Relaxed crystal structures

K2Cd3GeP4 (Cm), relaxed in r2SCAN+rVV10:
{"group": "Cm", "cell": {"a": 17.392, "b": 4.241, "c": 7.358, "beta": 114.75}, "sites": [["K", "2a", 0, 0, 0], ["K", "2a", 0.4997, 0, 0.4861], ["Cd", "2a", 0.1748, 0, 0.5164], ["Cd", "2a", 0.3021, 0, 0.9734], ["Cd", "2a", 0.6733, 0, 0.9844], ["Ge", "2a", 0.8106, 0, 0.4548], ["P", "2a", 0.1263, 0, 0.7892], ["P", "2a", 0.3573, 0, 0.6675], ["P", "2a", 0.661, 0, 0.3174], ["P", "2a", 0.8611, 0, 0.2021]]}

KRh2P2 (I4/mmm), relaxed in r2SCAN+rVV10:
{"group": "I4/mmm", "cell": {"a": 3.886, "c": 12.96}, "sites": [["K", "2a", 0, 0, 0], ["Rh", "4d", 0, 0.5, 0.25], ["P", "4e", 0, 0, 0.3483]]}

KRu2P2 (I4/mmm), relaxed in r2SCAN+rVV10:
{"group": "I4/mmm", "cell": {"a": 4.008, "c": 12.25}, "sites": [["K", "2a", 0, 0, 0], ["Ru", "4d", 0, 0.5, 0.25], ["P", "4e", 0, 0, 0.3413]]}

KLi2Ru2P2 (I4/mmm), relaxed in r2SCAN+rVV10:
{"group": "I4/mmm", "cell": {"a": 3.99, "c": 18.246}, "sites": [["K", "2b", 0, 0, 0.5], ["Li", "4e", 0, 0, 0.1471], ["Ru", "4d", 0, 0.5, 0.25], ["P", "4e", 0, 0, 0.3158]]}

KLi3P (P-3m1), relaxed in r2SCAN+rVV10:
{"group": "P-3m1", "cell": {"a": 4.243, "c": 15.675}, "sites": [["K", "2d", "1/3", "2/3", 0.3743], ["P", "2d", "1/3", "2/3", 0.1237], ["Li", "2c", 0, 0, 0.1208], ["Li", "2d", "1/3", "2/3", 0.9615], ["Li", "2d", "1/3", "2/3", 0.8059]]}

KLi2ZrP2 (P-3m1), relaxed in r2SCAN+rVV10:
{"group": "P-3m1", "cell": {"a": 3.918, "c": 20.63}, "sites": [["K", "2d", "1/3", "2/3", 0.4017], ["Zr", "2c", 0, 0, 0.1569], ["P", "2d", "1/3", "2/3", 0.2311], ["P", "2d", "1/3", "2/3", 0.9136], ["Li", "2d", "1/3", "2/3", 0.04], ["Li", "2d", "1/3", "2/3", 0.7356]]}

Li2ZrP2 (P-3m1), relaxed in r2SCAN+rVV10:
{"group": "P-3m1", "cell": {"a": 3.856, "c": 6.574}, "sites": [["Zr", "1a", 0, 0, 0], ["P", "2d", "1/3", "2/3", 0.2271], ["Li", "2d", "1/3", "2/3", 0.6237]]}

KLi2ThP2 (P-3m1), relaxed in r2SCAN+rVV10:
{"group": "P-3m1", "cell": {"a": 4.212, "c": 20.996}, "sites": [["K", "2d", "1/3", "2/3", 0.4041], ["Th", "2c", 0, 0, 0.1598], ["P", "2d", "1/3", "2/3", 0.2386], ["P", "2d", "1/3", "2/3", 0.9157], ["Li", "2d", "1/3", "2/3", 0.0384], ["Li", "2d", "1/3", "2/3", 0.7271]]}

KLi2ThP2 (P-3m1), relaxed in r2SCAN:
{"group": "P-3m1", "cell": {"a": 4.226, "c": 21.161}, "sites": [["K", "2d", "1/3", "2/3", 0.4037], ["Th", "2c", 0, 0, 0.1591], ["P", "2d", "1/3", "2/3", 0.2372], ["P", "2d", "1/3", "2/3", 0.9158], ["Li", "2d", "1/3", "2/3", 0.0381], ["Li", "2d", "1/3", "2/3", 0.7286]]}

K3Li2Th3P4 (R-3m), relaxed in r2SCAN+rVV10:
{"group": "R-3m", "cell": {"a": 4.195, "c": 74.031}, "sites": [["Th", "3a", 0, 0, 0], ["Th", "6c", 0, 0, 0.2885], ["P", "6c", 0, 0, 0.356], ["P", "6c", 0, 0, 0.0677], ["Li", "6c", 0, 0, 0.4095], ["K", "6c", 0, 0, 0.1132], ["K", "3b", 0, 0, 0.5]]}

K3Li2Th3P4 (P-3m1), relaxed in r2SCAN+rVV10:
{"group": "P-3m1", "cell": {"a": 4.195, "c": 23.459}, "sites": [["Th", "1a", 0, 0, 0], ["Th", "2d", "1/3", "2/3", 0.8603], ["P", "2d", "1/3", "2/3", 0.0713], ["P", "2c", 0, 0, 0.2165], ["Li", "2d", "1/3", "2/3", 0.2323], ["K", "2d", "1/3", "2/3", 0.6726], ["K", "1b", 0, 0, 0.5]]}

KLi2ThP2 (R-3m), relaxed in r2SCAN:
{"group": "R-3m", "cell": {"a": 4.217, "c": 58.754}, "sites": [["K", "6c", 0, 0, 0.1333], ["Th", "6c", 0, 0, 0.0572], ["P", "6c", 0, 0, 0.246], ["P", "6c", 0, 0, 0.3636], ["Li", "6c", 0, 0, 0.428], ["Li", "6c", 0, 0, 0.3195]]}

K2Li2Th3P4 (P3m1), relaxed in r2SCAN:
{"group": "P3m1", "cell": {"a": 4.197, "c": 20.112}, "sites": [["Th", "1a", 0, 0, 0], ["P", "1b", "1/3", "2/3", 0.0831], ["Th", "1c", "2/3", "1/3", 0.1633], ["P", "1a", 0, 0, 0.2534], ["Li", "1b", "1/3", "2/3", 0.2712], ["K", "1c", "2/3", "1/3", 0.383], ["K", "1a", 0, 0, 0.5815], ["Li", "1c", "2/3", "1/3", 0.7191], ["P", "1a", 0, 0, 0.7491], ["Th", "1b", "1/3", "2/3", 0.8337], ["P", "1c", "2/3", "1/3", 0.9156]]}

K2Li2Th3P4 (P3m1), relaxed in r2SCAN+rVV10:
{"group": "P3m1", "cell": {"a": 4.184, "c": 19.989}, "sites": [["Th", "1a", 0, 0, 0], ["P", "1b", "1/3", "2/3", 0.0834], ["Th", "1c", "2/3", "1/3", 0.164], ["P", "1a", 0, 0, 0.2547], ["Li", "1b", "1/3", "2/3", 0.2727], ["K", "1c", "2/3", "1/3", 0.3837], ["K", "1a", 0, 0, 0.5808], ["Li", "1c", "2/3", "1/3", 0.7176], ["P", "1a", 0, 0, 0.7479], ["Th", "1b", "1/3", "2/3", 0.833], ["P", "1c", "2/3", "1/3", 0.9153]]}

K2Li2Th3P4 (R-3m), relaxed in r2SCAN+rVV10:
{"group": "R-3m", "cell": {"a": 4.182, "c": 58.237}, "sites": [["Th", "3a", 0, 0, 0], ["Th", "6c", 0, 0, 0.2768], ["P", "6c", 0, 0, 0.3622], ["P", "6c", 0, 0, 0.0876], ["Li", "6c", 0, 0, 0.4272], ["K", "6c", 0, 0, 0.2011]]}

K2Li2Th3P4 (P-3m1), relaxed in r2SCAN+rVV10:
{"group": "P-3m1", "cell": {"a": 4.184, "c": 19.408}, "sites": [["Th", "1a", 0, 0, 0], ["Th", "2d", "1/3", "2/3", 0.8307], ["P", "2d", "1/3", "2/3", 0.0865], ["P", "2c", 0, 0, 0.2625], ["Li", "2d", "1/3", "2/3", 0.2813], ["K", "2d", "1/3", "2/3", 0.6038]]}
